Relaxed structures from a DFT study of an adatom of Al on free-standing monolayer GaS

They can include metastable forms and reference structures, such as a clean host or a free molecule. Learned potentials proposed many of the starting structures, and made any amorphous part.

A slab (AlGa72S72, net moment 1 μB), relaxed in r2SCAN+rVV10:
145
Lattice="21.4627 0 0 -10.7314 18.5873 0 0 0 21" pbc="T T F"
S 7.193 2.016 7.186
S 5.342 5.221 7.186
S 0.024 2.075 7.32
S 3.632 2.097 7.255
S 10.741 2.054 7.269
S 14.311 2.058 7.285
S 17.89 2.061 7.301
S -1.797 5.158 7.301
S 1.778 5.155 7.306
S 8.931 5.155 7.261
S 12.514 5.157 7.278
S 16.091 5.158 7.296
S -3.585 8.254 7.302
S -0.01 8.253 7.301
S 3.561 8.271 7.284
S 7.15 8.274 7.269
S 10.723 8.258 7.278
S 14.302 8.257 7.291
S -5.375 11.354 7.302
S -1.8 11.352 7.302
S 1.776 11.356 7.294
S 5.357 11.362 7.285
S 8.938 11.364 7.285
S 12.513 11.356 7.296
S -0.009 14.446 7.294
S -7.162 14.452 7.301
S -3.589 14.451 7.301
S 3.569 14.451 7.292
S 7.149 14.455 7.293
S 10.732 14.462 7.3
S -5.377 17.549 7.306
S -1.787 17.535 7.284
S 1.787 17.544 7.285
S 5.362 17.55 7.293
S 8.931 17.547 7.275
S -8.921 17.57 7.32
Ga 7.16 0.007 8.344
Ga 8.919 3.079 8.323
Ga 5.485 3.166 8.306
Ga 3.586 6.197 8.344
Ga 7.127 6.183 8.323
Ga 10.714 6.185 8.342
Ga 10.721 18.58 8.328
Ga 3.608 0.07 8.366
Ga -1.783 3.096 8.367
Ga 1.864 3.089 8.365
Ga 12.512 3.09 8.353
Ga 16.089 3.092 8.366
Ga -0.006 6.189 8.375
Ga 14.293 6.189 8.361
Ga 17.875 6.19 8.374
Ga -1.796 9.287 8.375
Ga 1.781 9.293 8.369
Ga 5.361 9.291 8.352
Ga 8.933 9.29 8.353
Ga 12.507 9.283 8.361
Ga 16.086 9.287 8.372
Ga -3.586 12.387 8.375
Ga -0.008 12.386 8.372
Ga 3.568 12.385 8.365
Ga 7.146 12.385 8.362
Ga 10.723 12.387 8.366
Ga 14.298 12.384 8.374
Ga -8.94 15.495 8.368
Ga -5.374 15.487 8.375
Ga -1.793 15.482 8.369
Ga 1.779 15.483 8.365
Ga 5.356 15.483 8.365
Ga 8.935 15.487 8.364
Ga -0.004 18.583 8.353
Ga 3.568 18.582 8.362
Ga 7.148 18.58 8.364
Ga 5.327 3.073 10.736
Ga 7.148 0.016 10.786
Ga 10.719 0.002 10.791
Ga 3.597 0.052 10.803
Ga 1.844 3.089 10.803
Ga 8.892 3.085 10.758
Ga 12.495 3.089 10.79
Ga 16.068 3.091 10.803
Ga 19.608 3.112 10.806
Ga -0.011 6.184 10.809
Ga 3.589 6.181 10.785
Ga 7.118 6.157 10.758
Ga 10.708 6.182 10.779
Ga 14.287 6.187 10.799
Ga 17.866 6.192 10.812
Ga -1.798 9.286 10.812
Ga 1.782 9.285 10.805
Ga 5.361 9.281 10.79
Ga 8.923 9.275 10.79
Ga 12.502 9.278 10.799
Ga 16.082 9.285 10.809
Ga -3.588 12.387 10.812
Ga -0.008 12.386 10.809
Ga 3.567 12.381 10.803
Ga 7.141 12.376 10.799
Ga 10.711 12.368 10.803
Ga 14.296 12.376 10.813
Ga 12.499 15.425 10.807
Ga -5.38 15.485 10.81
Ga -1.799 15.487 10.805
Ga 1.775 15.485 10.803
Ga 5.349 15.479 10.802
Ga 8.921 15.474 10.803
Ga 3.558 18.582 10.799
Ga 7.131 18.575 10.803
Ga 10.671 18.551 10.751
S -0.02 2.042 11.839
S 8.917 5.148 11.835
S -8.973 17.548 11.839
S 7.125 2.066 11.857
S 10.707 2.065 11.853
S 14.285 2.059 11.874
S 17.855 2.053 11.887
S 5.352 5.135 11.857
S -1.804 5.156 11.895
S 1.788 5.151 11.868
S 12.497 5.155 11.864
S 16.077 5.155 11.878
S -0.009 8.249 11.884
S 3.572 8.249 11.865
S 7.142 8.239 11.853
S 10.714 8.244 11.864
S -3.591 8.254 11.886
S 14.292 8.251 11.877
S -5.378 11.35 11.886
S 5.355 11.346 11.873
S 8.926 11.34 11.874
S 12.503 11.344 11.879
S -1.798 11.353 11.885
S 1.78 11.35 11.881
S -7.168 14.446 11.895
S 3.564 14.449 11.877
S 7.139 14.444 11.876
S 10.705 14.435 11.886
S -3.591 14.455 11.884
S -0.011 14.452 11.881
S 5.348 17.546 11.876
S 8.923 17.543 11.887
S -5.376 17.559 11.869
S -1.8 17.555 11.866
S 1.774 17.551 11.873
S 3.41 1.968 12.103
Al 1.557 0.899 13.814

A slab (AlGa72S72, charge +1), relaxed in r2SCAN+rVV10:
145
Lattice="21.4627 0 0 -10.7314 18.5873 0 0 0 21" pbc="T T F"
S 0.001 2.1 7.213
S -8.912 17.537 7.214
S 8.913 17.537 7.213
S 3.588 2.071 7.264
S 7.16 2.066 7.285
S 10.732 2.065 7.288
S 14.304 2.066 7.285
S 17.876 2.071 7.263
S -1.792 5.173 7.279
S 1.793 5.173 7.279
S 5.37 5.167 7.286
S 8.945 5.164 7.288
S 12.519 5.164 7.287
S 16.094 5.167 7.285
S -3.577 8.263 7.288
S 0.001 8.265 7.287
S 3.579 8.263 7.289
S 7.154 8.261 7.289
S 10.732 8.259 7.288
S 14.309 8.261 7.288
S -5.363 11.357 7.288
S -1.787 11.359 7.29
S 1.789 11.359 7.29
S 5.365 11.357 7.289
S 8.942 11.353 7.285
S 12.522 11.354 7.285
S -7.147 14.448 7.277
S 7.148 14.448 7.279
S 10.732 14.444 7.264
S -3.573 14.454 7.286
S 0.001 14.456 7.29
S 3.574 14.454 7.286
S -5.354 17.553 7.277
S -1.785 17.554 7.288
S 1.787 17.554 7.288
S 5.355 17.553 7.278
Ga 0 0 8.16
Ga 3.587 0.002 8.315
Ga 17.878 0.003 8.314
Ga 1.795 3.103 8.315
Ga 19.668 3.103 8.315
Ga 8.942 15.481 8.315
Ga 12.523 15.48 8.314
Ga 7.164 0.003 8.358
Ga 10.732 0.002 8.364
Ga 14.299 0.003 8.358
Ga 5.379 3.105 8.352
Ga 8.949 3.102 8.362
Ga 12.515 3.102 8.362
Ga 16.086 3.105 8.351
Ga 0 6.204 8.352
Ga 3.585 6.203 8.36
Ga 7.161 6.198 8.363
Ga 10.732 6.196 8.364
Ga 14.303 6.198 8.362
Ga 17.878 6.203 8.359
Ga -5.367 9.292 8.364
Ga -1.789 9.296 8.364
Ga 1.79 9.296 8.364
Ga 5.368 9.293 8.365
Ga 8.944 9.287 8.363
Ga 12.52 9.287 8.362
Ga -3.575 12.389 8.363
Ga 0.001 12.391 8.365
Ga 3.576 12.389 8.364
Ga 7.153 12.381 8.36
Ga 10.732 12.377 8.352
Ga 14.311 12.381 8.358
Ga -5.358 15.485 8.351
Ga -1.785 15.489 8.363
Ga 1.787 15.489 8.363
Ga 5.359 15.485 8.352
Ga 0.001 0 10.569
Ga 3.619 0.029 10.757
Ga 7.164 0.004 10.796
Ga 10.732 0.002 10.802
Ga 14.299 0.005 10.797
Ga 17.846 0.029 10.756
Ga 1.836 3.118 10.757
Ga 5.391 3.112 10.791
Ga 8.95 3.102 10.8
Ga 12.514 3.102 10.8
Ga 16.073 3.112 10.791
Ga 19.628 3.118 10.756
Ga 0.001 6.2 10.788
Ga 3.587 6.202 10.798
Ga 7.162 6.199 10.801
Ga 10.732 6.196 10.802
Ga 14.302 6.199 10.8
Ga 17.877 6.202 10.797
Ga -5.367 9.292 10.803
Ga -1.788 9.294 10.801
Ga 1.79 9.294 10.802
Ga 5.368 9.292 10.803
Ga 8.944 9.285 10.801
Ga 12.52 9.285 10.801
Ga -3.576 12.39 10.801
Ga 0.001 12.391 10.803
Ga 3.577 12.39 10.802
Ga 7.154 12.38 10.798
Ga 10.732 12.362 10.791
Ga 14.31 12.381 10.797
Ga 8.949 15.437 10.757
Ga 12.515 15.438 10.756
Ga -5.362 15.487 10.787
Ga -1.787 15.489 10.801
Ga 1.788 15.489 10.801
Ga 5.362 15.487 10.788
S 0.001 2.012 11.781
S -8.989 17.581 11.78
S 8.99 17.58 11.781
S 3.583 2.068 11.86
S 7.157 2.066 11.875
S 10.732 2.065 11.879
S 14.307 2.067 11.874
S 17.882 2.068 11.86
S -1.786 5.149 11.862
S 1.786 5.149 11.863
S 5.369 5.164 11.876
S 8.944 5.163 11.879
S 12.52 5.163 11.878
S 16.095 5.164 11.875
S -3.576 8.258 11.878
S 0.001 8.253 11.875
S 3.577 8.258 11.878
S 7.155 8.26 11.88
S 10.732 8.26 11.879
S 14.309 8.26 11.879
S -5.367 11.361 11.877
S -1.789 11.358 11.878
S 1.79 11.358 11.878
S 5.368 11.361 11.878
S 8.944 11.356 11.876
S 12.521 11.356 11.875
S -7.164 14.466 11.862
S -3.584 14.461 11.873
S 0 14.458 11.878
S 3.584 14.461 11.874
S 7.166 14.466 11.863
S 10.732 14.45 11.861
S -5.378 17.559 11.862
S -1.791 17.555 11.877
S 1.792 17.555 11.877
S 5.38 17.56 11.862
Al 10.728 18.583 13.787

A slab (AlGa72S72, charge +1), relaxed in r2SCAN+rVV10:
145
Lattice="21.4627 0 0 -10.7314 18.5873 0 0 0 21" pbc="T T F"
S 17.876 2.071 7.244
S 8.944 17.54 7.244
S 0.012 2.07 7.251
S 3.583 2.067 7.291
S 7.156 2.066 7.294
S 10.729 2.066 7.294
S 14.302 2.067 7.287
S -1.788 5.185 7.255
S 1.794 5.166 7.29
S 5.369 5.164 7.297
S 8.943 5.164 7.297
S 12.517 5.164 7.295
S 16.093 5.168 7.286
S -3.579 8.266 7.288
S 0.003 8.265 7.289
S 3.58 8.261 7.294
S 7.156 8.26 7.297
S 10.731 8.26 7.296
S 14.307 8.262 7.293
S -5.365 11.359 7.291
S -1.788 11.36 7.29
S 1.789 11.358 7.293
S 5.366 11.356 7.294
S 8.943 11.354 7.296
S 12.521 11.356 7.294
S 7.152 14.449 7.289
S 10.733 14.448 7.289
S -7.15 14.451 7.287
S -3.575 14.456 7.291
S -0.001 14.456 7.292
S 3.573 14.451 7.289
S -8.923 17.542 7.253
S 5.346 17.542 7.258
S -5.36 17.554 7.289
S -1.788 17.555 7.293
S 1.783 17.554 7.29
Ga -1.79 3.112 8.276
Ga 1.794 3.101 8.341
Ga 16.092 3.101 8.333
Ga -3.579 6.205 8.348
Ga -8.935 15.483 8.348
Ga 8.942 15.483 8.334
Ga -10.718 18.576 8.275
Ga -7.147 18.583 8.35
Ga 7.144 18.58 8.273
Ga 7.159 0.001 8.367
Ga 10.727 0.001 8.367
Ga 5.376 3.102 8.367
Ga 8.943 3.1 8.37
Ga 12.511 3.102 8.367
Ga 0.002 6.203 8.35
Ga 3.586 6.202 8.367
Ga 7.159 6.198 8.373
Ga 10.728 6.198 8.372
Ga 14.3 6.201 8.366
Ga -5.368 9.297 8.366
Ga -1.788 9.299 8.362
Ga 1.793 9.296 8.367
Ga 5.369 9.291 8.371
Ga 8.944 9.288 8.372
Ga 12.518 9.291 8.37
Ga -7.152 12.386 8.366
Ga -3.576 12.391 8.366
Ga 0 12.391 8.367
Ga 3.576 12.386 8.367
Ga 7.154 12.38 8.367
Ga 10.733 12.379 8.367
Ga -5.361 15.486 8.362
Ga -1.788 15.489 8.367
Ga 1.785 15.486 8.364
Ga 5.359 15.481 8.352
Ga 3.568 18.585 8.351
Ga -1.791 3.148 10.703
Ga -10.686 18.56 10.702
Ga 7.114 18.561 10.702
Ga 3.59 0 10.788
Ga 7.16 0.001 10.804
Ga 10.729 0 10.805
Ga 14.297 0.002 10.789
Ga 1.85 3.133 10.784
Ga 5.383 3.104 10.805
Ga 8.944 3.101 10.808
Ga 12.505 3.104 10.805
Ga 16.038 3.133 10.778
Ga -3.584 6.206 10.787
Ga 0.006 6.207 10.789
Ga 3.591 6.206 10.805
Ga 7.159 6.198 10.81
Ga 10.727 6.198 10.809
Ga 14.296 6.206 10.804
Ga -5.368 9.297 10.803
Ga -1.788 9.299 10.799
Ga 1.793 9.297 10.804
Ga 5.37 9.292 10.808
Ga 8.943 9.289 10.81
Ga 12.518 9.292 10.808
Ga -7.152 12.387 10.803
Ga -3.575 12.392 10.804
Ga 0.001 12.392 10.804
Ga 3.577 12.388 10.805
Ga 7.153 12.376 10.805
Ga 10.734 12.374 10.804
Ga 8.945 15.42 10.779
Ga -8.935 15.478 10.786
Ga -5.361 15.487 10.799
Ga -1.787 15.489 10.804
Ga 1.787 15.488 10.8
Ga 5.361 15.479 10.79
S -0.028 2.048 11.807
S 17.909 2.052 11.804
S 8.946 17.584 11.807
S 3.58 2.062 11.878
S 7.157 2.065 11.884
S 10.732 2.064 11.884
S 14.309 2.064 11.876
S -1.788 5.149 11.857
S 1.787 5.166 11.879
S 5.367 5.163 11.884
S 8.944 5.163 11.887
S 12.519 5.164 11.883
S 16.099 5.165 11.875
S -3.575 8.256 11.873
S -0.001 8.256 11.874
S 3.578 8.262 11.884
S 7.155 8.261 11.887
S 10.732 8.261 11.887
S 14.31 8.262 11.883
S -5.364 11.359 11.881
S -1.787 11.358 11.88
S 1.79 11.359 11.882
S 5.366 11.359 11.884
S 8.944 11.358 11.885
S 12.522 11.358 11.884
S -7.157 14.459 11.873
S -3.578 14.457 11.879
S 0.003 14.458 11.879
S 3.582 14.46 11.876
S 7.155 14.458 11.876
S 10.735 14.457 11.874
S -8.954 17.561 11.857
S -5.37 17.556 11.873
S -1.788 17.554 11.882
S 1.795 17.556 11.875
S 5.38 17.563 11.856
Al 19.674 1.034 13.756

A slab (AlGa72S72, charge +2, net moment 1 μB), relaxed in HSE06:
145
Lattice="21.5908 0 0 -10.7954 18.6982 0 0 0 21" pbc="T T F"
S 0.019 2.087 7.562
S 3.612 2.081 7.637
S 7.2 2.08 7.642
S 10.792 2.08 7.642
S 14.38 2.081 7.636
S 17.974 2.088 7.561
S -1.799 5.237 7.574
S 1.809 5.204 7.637
S 5.404 5.198 7.643
S 8.996 5.196 7.645
S 12.588 5.198 7.643
S 16.183 5.204 7.636
S -3.603 8.32 7.633
S 0.004 8.32 7.633
S 3.603 8.311 7.642
S 7.199 8.309 7.645
S 10.794 8.309 7.645
S 14.39 8.312 7.642
S -5.399 11.426 7.639
S -1.799 11.429 7.636
S 1.801 11.426 7.639
S 5.399 11.423 7.643
S 8.996 11.419 7.644
S 12.593 11.423 7.643
S -7.19 14.534 7.633
S -3.596 14.541 7.636
S -0.002 14.541 7.636
S 3.592 14.534 7.633
S 7.194 14.53 7.64
S 10.799 14.53 7.64
S -8.959 17.638 7.576
S 5.36 17.637 7.575
S 8.997 17.637 7.563
S -5.387 17.658 7.632
S -1.799 17.661 7.638
S 1.788 17.658 7.632
Ga -1.799 3.148 8.533
Ga -10.768 18.682 8.537
Ga 7.17 18.682 8.534
Ga 1.81 3.123 8.64
Ga 16.181 3.123 8.639
Ga 8.996 15.57 8.643
Ga 7.206 0.003 8.705
Ga 10.786 0.003 8.705
Ga 5.421 3.129 8.708
Ga 8.996 3.123 8.71
Ga 12.572 3.129 8.708
Ga 3.621 6.246 8.708
Ga 7.205 6.237 8.713
Ga 10.788 6.237 8.713
Ga 14.372 6.246 8.708
Ga -3.603 6.253 8.679
Ga 0.004 6.253 8.679
Ga 5.403 9.346 8.711
Ga 8.996 9.34 8.714
Ga 12.589 9.345 8.711
Ga -1.799 9.359 8.699
Ga 1.806 9.355 8.706
Ga 16.186 9.355 8.706
Ga 7.197 12.439 8.709
Ga 10.796 12.439 8.709
Ga -3.598 12.465 8.704
Ga -0.001 12.465 8.704
Ga 3.596 12.456 8.706
Ga 14.396 12.456 8.706
Ga -8.98 15.567 8.679
Ga -5.388 15.576 8.699
Ga -1.799 15.581 8.704
Ga 1.79 15.576 8.699
Ga 5.382 15.568 8.68
Ga -7.176 18.692 8.678
Ga 3.578 18.692 8.678
Ga -1.799 3.229 10.978
Ga -10.698 18.641 10.982
Ga 7.1 18.64 10.98
Ga 3.626 -0.001 11.141
Ga 14.367 0 11.142
Ga 1.957 3.207 11.116
Ga 16.034 3.207 11.116
Ga -3.611 6.254 11.143
Ga 0.011 6.254 11.143
Ga 8.996 15.406 11.12
Ga -8.982 15.559 11.142
Ga 5.384 15.56 11.143
Ga 7.206 0.002 11.167
Ga 10.787 0.002 11.167
Ga 5.437 3.133 11.172
Ga 8.996 3.124 11.174
Ga 12.556 3.133 11.172
Ga 7.207 6.239 11.177
Ga 10.785 6.239 11.177
Ga 3.632 6.258 11.172
Ga 14.361 6.258 11.173
Ga 5.404 9.345 11.175
Ga 8.996 9.338 11.177
Ga 12.589 9.345 11.175
Ga -1.799 9.356 11.161
Ga 1.805 9.354 11.168
Ga 16.188 9.354 11.168
Ga 7.192 12.425 11.173
Ga 10.8 12.425 11.173
Ga -7.194 12.457 11.168
Ga -3.597 12.465 11.166
Ga -0.001 12.465 11.166
Ga 3.596 12.457 11.168
Ga -5.39 15.577 11.16
Ga -1.799 15.58 11.166
Ga 1.793 15.578 11.16
S -0.07 2.036 12.123
S 18.056 2.039 12.115
S 8.996 17.745 12.132
S 3.608 2.075 12.236
S 7.202 2.075 12.245
S 10.791 2.075 12.245
S 14.384 2.075 12.236
S -1.8 5.172 12.2
S 1.801 5.202 12.236
S 5.404 5.197 12.248
S 8.996 5.194 12.247
S 12.588 5.197 12.248
S 16.19 5.203 12.236
S -3.597 8.302 12.228
S -0.001 8.302 12.228
S 3.599 8.315 12.246
S 7.197 8.31 12.248
S 10.795 8.31 12.248
S 14.394 8.315 12.246
S -5.397 11.426 12.237
S -1.799 11.423 12.233
S 1.799 11.427 12.237
S 5.394 11.424 12.246
S 8.996 11.42 12.249
S 12.599 11.424 12.246
S -7.202 14.547 12.228
S -3.6 14.544 12.233
S 0.003 14.544 12.233
S 3.604 14.548 12.228
S 7.19 14.538 12.237
S 10.803 14.537 12.237
S -9.01 17.668 12.198
S -5.404 17.662 12.228
S -1.799 17.658 12.237
S 1.806 17.662 12.227
S 5.414 17.67 12.198
Al 19.785 1.051 13.439

A slab (AlGa72S72, charge +2, net moment 1 μB), relaxed in HSE06:
145
Lattice="21.5908 0 0 -10.7954 18.6982 0 0 0 21" pbc="T T F"
S 0 2.154 7.501
S -8.93 17.621 7.5
S 8.93 17.622 7.501
S 3.618 2.089 7.609
S 7.208 2.079 7.635
S 10.796 2.077 7.641
S 14.384 2.079 7.635
S 17.973 2.089 7.61
S -1.806 5.213 7.631
S 1.807 5.213 7.631
S 5.405 5.202 7.635
S 8.999 5.195 7.639
S 12.592 5.196 7.639
S 16.187 5.202 7.634
S -3.6 8.314 7.646
S 0 8.317 7.642
S 3.6 8.314 7.646
S 7.197 8.311 7.641
S 10.796 8.307 7.639
S 14.395 8.311 7.641
S -5.395 11.424 7.646
S -1.799 11.427 7.649
S 1.799 11.427 7.649
S 5.395 11.424 7.646
S 8.993 11.417 7.635
S 12.599 11.417 7.635
S -7.184 14.528 7.63
S -3.593 14.54 7.642
S 0 14.543 7.649
S 3.593 14.54 7.642
S 7.185 14.528 7.631
S 10.796 14.521 7.609
S -5.378 17.656 7.631
S -1.795 17.659 7.646
S 1.795 17.659 7.646
S 5.378 17.657 7.631
Ga 0.001 0 8.275
Ga 3.617 0.005 8.624
Ga 17.974 0.005 8.625
Ga 1.813 3.13 8.624
Ga 19.778 3.13 8.625
Ga 8.991 15.563 8.624
Ga 12.6 15.564 8.623
Ga 7.218 0.009 8.706
Ga 10.796 0.005 8.713
Ga 14.373 0.009 8.705
Ga 5.431 3.135 8.691
Ga 9.008 3.125 8.707
Ga 12.584 3.125 8.707
Ga 16.161 3.135 8.691
Ga 3.617 6.247 8.706
Ga 7.21 6.238 8.707
Ga 10.796 6.233 8.708
Ga 14.382 6.238 8.707
Ga 17.974 6.247 8.705
Ga 0 6.251 8.695
Ga 5.402 9.347 8.713
Ga 8.998 9.335 8.707
Ga 12.594 9.335 8.707
Ga 16.19 9.347 8.713
Ga -1.801 9.354 8.713
Ga 1.801 9.354 8.713
Ga 7.194 12.443 8.705
Ga 10.796 12.428 8.691
Ga 14.397 12.443 8.705
Ga -3.595 12.462 8.713
Ga 0 12.466 8.716
Ga 3.595 12.462 8.713
Ga -5.382 15.573 8.695
Ga -1.794 15.581 8.714
Ga 1.794 15.581 8.713
Ga 5.383 15.573 8.695
Ga 0.001 -0.001 10.69
Ga 3.692 0.072 11.098
Ga 17.9 0.072 11.099
Ga 1.908 3.161 11.098
Ga 19.684 3.161 11.099
Ga 9.012 15.465 11.098
Ga 12.58 15.465 11.098
Ga 7.219 0.012 11.17
Ga 10.796 0.006 11.177
Ga 14.372 0.012 11.169
Ga 9.012 3.126 11.171
Ga 12.58 3.126 11.171
Ga 5.459 3.152 11.157
Ga 16.133 3.151 11.156
Ga 0.001 6.24 11.154
Ga 3.62 6.246 11.17
Ga 7.213 6.241 11.171
Ga 10.796 6.233 11.172
Ga 14.378 6.241 11.171
Ga 17.971 6.246 11.169
Ga 5.403 9.346 11.177
Ga 8.997 9.331 11.171
Ga 12.594 9.331 11.171
Ga 16.189 9.346 11.177
Ga -1.799 9.351 11.176
Ga 1.8 9.351 11.176
Ga 7.197 12.44 11.169
Ga 10.796 12.396 11.156
Ga 14.395 12.44 11.169
Ga -3.597 12.464 11.176
Ga 0 12.466 11.178
Ga 3.598 12.464 11.176
Ga -5.391 15.578 11.154
Ga -1.797 15.582 11.176
Ga 1.798 15.582 11.176
Ga 5.392 15.578 11.154
S 0.001 1.948 12.071
S -9.107 17.723 12.07
S 9.108 17.724 12.071
S 3.622 2.091 12.218
S 7.206 2.083 12.243
S 10.796 2.08 12.246
S 14.385 2.082 12.242
S 17.97 2.091 12.218
S -1.796 5.168 12.221
S 1.797 5.168 12.221
S 5.406 5.199 12.243
S 8.999 5.196 12.243
S 12.592 5.196 12.243
S 16.185 5.199 12.242
S -3.598 8.306 12.245
S 0 8.295 12.24
S 3.598 8.306 12.245
S 7.199 8.31 12.246
S 10.796 8.308 12.243
S 14.392 8.309 12.246
S -5.401 11.43 12.245
S -1.801 11.426 12.245
S 1.802 11.426 12.245
S 5.402 11.43 12.245
S 8.996 11.417 12.243
S 12.595 11.417 12.243
S 0 14.545 12.245
S 10.796 14.517 12.217
S -7.218 14.559 12.221
S -3.612 14.551 12.24
S 3.613 14.551 12.24
S 7.219 14.559 12.221
S -5.422 17.67 12.221
S -1.803 17.661 12.245
S 1.804 17.661 12.245
S 5.422 17.67 12.221
Al 0.001 -0.001 13.5

A slab (AlGa72S72, net moment 1 μB), relaxed in HSE06:
145
Lattice="21.5908 0 0 -10.7954 18.6982 0 0 0 21" pbc="T T F"
S 14.337 2.034 7.157
S 12.593 5.195 7.243
S 16.202 5.266 7.158
S -0.039 2.095 7.318
S 3.58 2.081 7.284
S 7.181 2.078 7.266
S 10.772 2.075 7.25
S 17.926 2.116 7.251
S -1.803 5.185 7.305
S 1.794 5.194 7.29
S 5.39 5.196 7.279
S 8.988 5.196 7.259
S -3.594 8.327 7.268
S -0.001 8.306 7.288
S 3.595 8.31 7.287
S 7.191 8.314 7.274
S 10.79 8.317 7.259
S 14.385 8.333 7.251
S -5.4 11.437 7.266
S -1.797 11.43 7.277
S 1.8 11.427 7.288
S 5.396 11.43 7.286
S 8.991 11.433 7.279
S 12.586 11.441 7.267
S -7.203 14.549 7.275
S -3.601 14.545 7.273
S -0.001 14.54 7.277
S 3.602 14.547 7.288
S 7.194 14.548 7.29
S 10.783 14.558 7.284
S 1.788 17.647 7.268
S -8.997 17.66 7.262
S -5.406 17.662 7.274
S -1.809 17.656 7.266
S 5.404 17.667 7.305
S 8.962 17.684 7.319
Ga 0.002 0 8.314
Ga 3.593 0.001 8.339
Ga 7.194 0.002 8.334
Ga 10.787 0.004 8.326
Ga 14.374 0.019 8.32
Ga 1.783 3.121 8.35
Ga 5.392 3.118 8.34
Ga 8.99 3.117 8.325
Ga 12.605 3.104 8.294
Ga 16.052 3.198 8.267
Ga 7.199 6.233 8.335
Ga 10.799 6.231 8.315
Ga 14.41 6.23 8.294
Ga 17.966 6.241 8.32
Ga 5.397 9.35 8.347
Ga 8.996 9.347 8.335
Ga -1.803 9.354 8.345
Ga 12.591 9.355 8.325
Ga 16.185 9.354 8.326
Ga -3.601 12.466 8.338
Ga -0.003 12.467 8.348
Ga 10.792 12.47 8.34
Ga 14.391 12.467 8.334
Ga -8.999 15.586 8.339
Ga -5.399 15.583 8.338
Ga -1.801 15.584 8.338
Ga 1.793 15.583 8.345
Ga 8.984 15.593 8.35
Ga 17.953 0.083 8.361
Ga 19.7 3.109 8.361
Ga -0.006 6.231 8.357
Ga 3.597 6.234 8.351
Ga 1.795 9.349 8.352
Ga 3.597 12.469 8.352
Ga 7.195 12.467 8.351
Ga 5.397 15.588 8.357
Ga 16.209 3.108 10.721
Ga 7.206 0.002 10.796
Ga 10.796 0.01 10.788
Ga 14.389 0.03 10.786
Ga 17.971 0.066 10.828
Ga 1.858 3.137 10.812
Ga 5.418 3.118 10.801
Ga 9.008 3.116 10.786
Ga 12.631 3.11 10.754
Ga 19.725 3.102 10.827
Ga -0.002 6.227 10.815
Ga 3.606 6.237 10.814
Ga 7.206 6.232 10.797
Ga 10.805 6.228 10.776
Ga 14.417 6.205 10.754
Ga 17.964 6.223 10.786
Ga -1.805 9.346 10.805
Ga 1.795 9.348 10.814
Ga 5.4 9.348 10.809
Ga 9.001 9.341 10.797
Ga 12.601 9.34 10.787
Ga 16.185 9.344 10.788
Ga 10.804 12.448 10.802
Ga -7.194 12.457 10.796
Ga -3.599 12.462 10.8
Ga -0.003 12.467 10.809
Ga 3.597 12.469 10.814
Ga 7.197 12.457 10.813
Ga 9.007 15.52 10.813
Ga -8.985 15.571 10.802
Ga -5.391 15.578 10.799
Ga -1.796 15.584 10.8
Ga 1.799 15.588 10.805
Ga 5.402 15.587 10.815
Ga -10.743 18.668 10.76
Ga -7.181 18.694 10.802
S 0.023 2.059 11.839
S 10.805 2.085 11.841
S 14.406 2.091 11.848
S 12.607 5.187 11.82
S 16.187 5.178 11.848
S 14.392 8.299 11.842
S 9.024 17.65 11.839
S 3.624 2.072 11.879
S 7.209 2.078 11.863
S -1.814 5.19 11.864
S 1.805 5.196 11.891
S 5.407 5.194 11.869
S 9.006 5.194 11.852
S -3.607 8.305 11.855
S -0.005 8.306 11.878
S 3.6 8.312 11.879
S 7.201 8.308 11.867
S 10.8 8.302 11.852
S -5.397 11.422 11.862
S -1.802 11.425 11.871
S 1.797 11.428 11.877
S 5.397 11.425 11.879
S 9.001 11.419 11.869
S 12.601 11.416 11.863
S -7.19 14.537 11.865
S -3.595 14.542 11.865
S 0 14.546 11.871
S 3.6 14.55 11.878
S 7.198 14.537 11.891
S 10.813 14.524 11.88
S -8.98 17.65 11.879
S -5.388 17.657 11.865
S -1.795 17.662 11.861
S 1.8 17.669 11.855
S 5.394 17.675 11.864
S 18.202 1.957 12.165
Al 19.954 0.937 13.843
